Relaxed structures: SrCu

One point defect at a time was put into SrCu: Cu vacancy (site 1 of 2); Cu vacancy (site 2 of 2); B interstitial. The perfect cell has 32 atoms. Its lattice was held, and the atoms relaxed.

SrCu (Pnma), relaxed in r2SCAN:
{"group": "Pnma", "cell": {"a": 16.524, "b": 4.37, "c": 6.27}, "sites": [["Cu", "4c", 0.1125, 0.25, 0.7877], ["Cu", "4c", 0.1382, 0.75, 0.9639], ["Sr", "4c", 0.0344, 0.25, 0.2426], ["Sr", "4c", 0.2156, 0.75, 0.5076]]}

SrCu (Pnma), relaxed in PBEsol:
{"group": "Pnma", "cell": {"a": 16.223, "b": 4.323, "c": 6.152}, "sites": [["Cu", "4c", 0.1118, 0.25, 0.7837], ["Cu", "4c", 0.1386, 0.75, 0.9675], ["Sr", "4c", 0.0347, 0.25, 0.2438], ["Sr", "4c", 0.2153, 0.75, 0.5058]]}

A neutral Cu vacancy (site 1 of 2) in SrCu (Pnma), 32-atom cell, relaxed in r2SCAN:
31
Lattice="0 4.3699 6.2702 0 -4.3699 6.2702 16.5242 0 0" pbc="T T T"
Sr 8.83 1.092 1.62
Cu 6.392 -1.092 1.83
Cu 5.952 1.092 2.959
Sr 12.977 1.092 3.071
Sr 3.56 -1.099 3.216
Cu 10.544 -1.094 3.353
Cu 10.126 1.092 4.457
Sr 7.689 -1.081 4.671
Sr 15.956 -1.133 4.712
Cu 1.852 -3.277 4.896
Cu 2.334 -1.267 6.209
Sr 11.827 -1.091 6.201
Sr 11.827 3.276 6.201
Cu 2.334 3.452 6.209
Sr 4.733 -3.277 6.353
Cu 14.222 -3.277 6.449
Sr 4.637 1.092 6.361
Cu 14.283 1.092 6.43
Cu 14.671 -1.081 7.561
Cu 14.671 3.266 7.561
Sr 0.498 -3.277 7.725
Sr 0.628 1.092 7.707
Sr 8.818 1.092 7.893
Cu 6.392 -1.093 8.1
Cu 5.964 1.092 9.191
Sr 12.961 1.092 9.318
Sr 3.56 -1.086 9.486
Cu 10.544 -1.091 9.623
Cu 10.118 1.092 10.733
Sr 7.689 -1.104 10.941
Sr 15.956 -1.052 10.983

A neutral Cu vacancy (site 1 of 2) in SrCu (Pnma), 32-atom cell, relaxed in PBEsol:
31
Lattice="0 4.3231 6.1517 0 -4.3231 6.1517 16.2234 0 0" pbc="T T T"
Sr 8.673 1.081 1.577
Cu 6.284 -1.081 1.764
Cu 5.839 1.081 2.912
Sr 12.742 1.081 3.026
Sr 3.496 -1.084 3.138
Cu 10.359 -1.082 3.267
Cu 9.931 1.081 4.396
Sr 7.544 -1.069 4.586
Sr 15.656 -1.118 4.626
Cu 1.807 -3.242 4.776
Cu 2.291 -1.229 6.094
Sr 11.608 -1.078 6.098
Sr 11.608 3.239 6.098
Cu 2.291 3.391 6.094
Sr 4.645 -3.242 6.208
Sr 4.561 1.081 6.229
Cu 13.962 -3.242 6.313
Cu 14.01 1.081 6.296
Cu 14.418 -1.071 7.453
Cu 14.418 3.232 7.453
Sr 0.502 -3.242 7.585
Sr 0.613 1.081 7.588
Sr 8.664 1.081 7.733
Cu 6.284 -1.081 7.915
Cu 5.848 1.081 9.038
Sr 12.731 1.081 9.162
Sr 3.496 -1.077 9.29
Cu 10.359 -1.08 9.418
Cu 9.924 1.081 10.555
Sr 7.544 -1.092 10.738
Sr 15.656 -1.044 10.777

A neutral Cu vacancy (site 2 of 2) in SrCu (Pnma), 32-atom cell, relaxed in r2SCAN:
31
Lattice="0 4.3699 6.2702 0 -4.3699 6.2702 16.5242 0 0" pbc="T T T"
Sr 8.75 1.092 1.592
Sr 12.951 1.092 3.081
Sr 3.568 -1.125 3.234
Cu 10.529 -1.085 3.344
Cu 10.088 1.092 4.433
Sr 7.689 -1.106 4.642
Sr 15.964 -1.093 4.76
Sr 15.964 3.278 4.76
Cu 1.875 1.092 4.941
Cu 1.894 -3.277 4.974
Cu 2.291 -1.095 6.08
Cu 2.291 3.28 6.08
Sr 11.815 -1.101 6.209
Sr 11.815 3.286 6.209
Sr 4.745 -3.277 6.399
Sr 4.627 1.092 6.414
Cu 14.247 -3.277 6.503
Cu 14.234 1.092 6.496
Cu 14.658 -1.094 7.606
Cu 14.658 3.279 7.606
Sr 0.584 -3.277 7.813
Sr 0.558 1.092 7.801
Sr 8.864 1.092 7.849
Cu 6.46 -0.923 7.919
Cu 6.46 3.108 7.919
Cu 5.989 1.092 9.229
Sr 12.958 1.092 9.345
Sr 3.568 -1.06 9.504
Cu 10.529 -1.1 9.614
Cu 10.101 1.092 10.72
Sr 7.689 -1.079 10.912

A neutral Cu vacancy (site 2 of 2) in SrCu (Pnma), 32-atom cell, relaxed in PBEsol:
31
Lattice="0 4.3231 6.1517 0 -4.3231 6.1517 16.2234 0 0" pbc="T T T"
Sr 8.609 1.081 1.553
Sr 12.722 1.081 3.034
Sr 3.497 -1.107 3.153
Cu 10.345 -1.075 3.261
Cu 9.899 1.081 4.379
Sr 7.547 -1.09 4.565
Sr 15.669 -1.081 4.66
Sr 15.669 3.242 4.66
Cu 1.848 -3.242 4.847
Cu 1.831 1.081 4.822
Cu 2.257 -1.084 5.982
Cu 2.257 3.245 5.982
Sr 11.595 -1.086 6.105
Sr 11.595 3.248 6.105
Sr 4.658 -3.242 6.249
Sr 4.551 1.081 6.283
Cu 13.979 -3.242 6.356
Cu 13.969 1.081 6.355
Cu 14.402 -1.082 7.487
Cu 14.402 3.243 7.487
Sr 0.574 -3.242 7.667
Sr 0.557 1.081 7.661
Sr 8.699 1.081 7.705
Cu 6.345 -0.938 7.765
Cu 6.345 3.099 7.765
Cu 5.868 1.081 9.08
Sr 12.728 1.081 9.185
Sr 3.497 -1.054 9.305
Cu 10.345 -1.087 9.413
Cu 9.904 1.081 10.547
Sr 7.547 -1.071 10.716

A neutral B interstitial in SrCu (Pnma), 32-atom cell, relaxed in r2SCAN:
33
Lattice="0 4.3699 6.2702 0 -4.3699 6.2702 16.5242 0 0" pbc="T T T"
Sr 8.815 1.092 1.567
Cu 6.416 -1.086 1.742
Cu 5.974 1.092 2.816
Sr 3.467 -1.213 2.934
Sr 12.929 1.092 3.072
Cu 10.538 -1.091 3.312
Cu 10.099 1.092 4.43
Cu 1.871 1.092 4.48
Sr 7.739 -1.137 4.57
Sr 15.971 -0.96 4.846
Sr 15.971 3.145 4.846
Cu 1.902 -3.277 5.048
Cu 2.336 -0.886 6.016
Cu 2.336 3.071 6.016
Sr 5.007 1.092 6.097
Sr 4.711 -3.277 6.216
Sr 11.787 -1.091 6.203
Sr 11.787 3.276 6.203
Cu 14.18 -3.277 6.448
B 2.306 1.092 6.418
Cu 14.126 1.092 6.528
Cu 14.561 -1.111 7.612
Cu 14.561 3.296 7.612
Sr 0.504 -3.277 7.708
Sr 8.867 1.092 7.803
Cu 6.416 -1.099 8.012
Sr 0.237 1.092 8.154
Cu 6.02 1.092 9.108
Sr 3.467 -0.972 9.204
Sr 12.941 1.092 9.407
Cu 10.538 -1.094 9.582
Cu 10.112 1.092 10.693
Sr 7.739 -1.048 10.84

A neutral B interstitial in SrCu (Pnma), 32-atom cell, relaxed in PBEsol:
33
Lattice="0 4.3231 6.1517 0 -4.3231 6.1517 16.2234 0 0" pbc="T T T"
Cu 6.317 -1.073 1.666
Cu 5.858 1.081 2.768
Sr 3.412 -1.216 2.852
Sr 12.696 1.081 3.034
Cu 10.355 -1.078 3.231
Cu 1.854 1.081 4.389
Cu 9.902 1.081 4.373
Sr 7.59 -1.124 4.484
Sr 15.658 -0.952 4.759
Sr 15.658 3.113 4.759
Cu 1.85 -3.242 4.933
Cu 2.291 -0.892 5.898
Cu 2.291 3.053 5.898
Sr 4.927 1.081 5.95
Sr 4.632 -3.242 6.081
Sr 11.565 -1.082 6.101
Sr 11.565 3.243 6.101
Cu 13.917 -3.242 6.312
B 2.277 1.081 6.329
Cu 13.861 1.081 6.397
Cu 14.303 -1.103 7.513
Cu 14.303 3.264 7.513
Sr 0.496 -3.242 7.582
Sr 8.71 1.081 7.647
Sr 8.662 -3.242 7.676
Cu 6.317 -1.088 7.818
Sr 0.23 1.081 8.028
Cu 5.909 1.081 8.938
Sr 3.412 -0.946 9.004
Sr 12.705 1.081 9.243
Cu 10.355 -1.083 9.383
Cu 9.916 1.081 10.517
Sr 7.59 -1.038 10.636
